Relaxed structures: I4/mmm In(110) on Im-3m Mo(110)

4 cells of In(110) on 6 of Mo(110), with [1-10] along [1-10]; the film is strained by +0.1% and −4.8% in the plane and +5.2% along its normal. The learned potential PET-MAD placed the film on the substrate, for up to three pairs of terminations. DFT then relaxed up to 6 Å on each side of the interface, with the rest of the substrate held and the rest of the film rigid, and the same atoms of each slab alone.

The interface (In20Mo36), relaxed in r2SCAN+rVV10:
56
Lattice="-3.6359 2.571 0 -5.4539 -7.713 0 0 0 38.4" pbc="T T F"
Mo -7.273 -6.425 7.616
Mo -4.546 -6.425 7.616
Mo -5.455 -3.854 7.616
Mo -2.728 -3.854 7.616
Mo -3.637 -1.283 7.616
Mo -0.91 -1.283 7.616
Mo -6.363 -5.142 9.737
Mo -3.636 -5.142 9.737
Mo -4.545 -2.571 9.737
Mo -1.818 -2.571 9.737
Mo -2.727 0 9.737
Mo 0 0 9.737
Mo -4.545 -6.428 11.962
Mo -5.454 -3.856 11.962
Mo -2.727 -3.856 11.962
Mo -3.636 -1.285 11.962
Mo -0.909 -1.286 11.962
Mo -1.818 1.286 11.962
Mo -6.361 -5.141 14.181
Mo -7.27 -2.572 14.181
Mo -4.542 -2.568 14.177
Mo -1.822 -2.573 14.182
Mo -2.726 0.007 14.181
Mo -0.003 0 14.177
Mo -7.276 -6.421 16.396
Mo -5.454 -3.869 16.396
Mo -8.169 -3.849 16.396
Mo -6.36 -1.289 16.396
Mo -3.633 -1.268 16.397
Mo -0.924 -1.291 16.396
Mo -5.461 -7.704 18.504
Mo -4.534 -2.57 18.504
Mo -6.359 -5.151 18.592
Mo -7.255 -2.571 18.595
Mo -1.833 -2.572 18.592
Mo -2.733 0.022 18.595
In -8.084 -4.103 20.933
In -5.199 -3.838 20.918
In -3.911 -1.269 20.933
In -0.988 -1.035 20.919
In -5.527 -1.972 23.462
In -2.784 1.874 23.468
In -5.066 -5.194 23.595
In -2.336 -1.332 23.595
In -6.884 -3.91 25.85
In -3.703 -3.267 25.85
In -4.157 -0.053 25.85
In -0.976 0.589 25.85
In -5.066 -5.203 28.26
In -5.52 -1.989 28.26
In -2.339 -1.347 28.26
In -2.793 1.867 28.26
In -6.883 -3.912 30.689
In -3.702 -3.269 30.689
In -4.156 -0.055 30.689
In -0.975 0.588 30.689

The strained slab of I4/mmm In(110) alone (In20), relaxed in r2SCAN+rVV10:
20
Lattice="-3.6359 2.571 0 -5.4539 -7.713 0 0 0 23.04" pbc="T T F"
In -6.889 -3.889 6.683
In -3.707 -3.247 6.683
In -4.162 -0.033 6.683
In -0.981 0.61 6.683
In -5.071 -5.178 9.112
In -5.525 -1.964 9.112
In -2.344 -1.322 9.112
In -2.798 1.892 9.112
In -6.888 -3.89 11.518
In -3.707 -3.247 11.518
In -4.161 -0.033 11.518
In -0.98 0.61 11.518
In -5.07 -5.183 13.928
In -5.524 -1.969 13.928
In -2.343 -1.326 13.928
In -2.797 1.887 13.928
In -6.887 -3.891 16.357
In -3.706 -3.249 16.357
In -4.16 -0.035 16.357
In -0.979 0.608 16.357
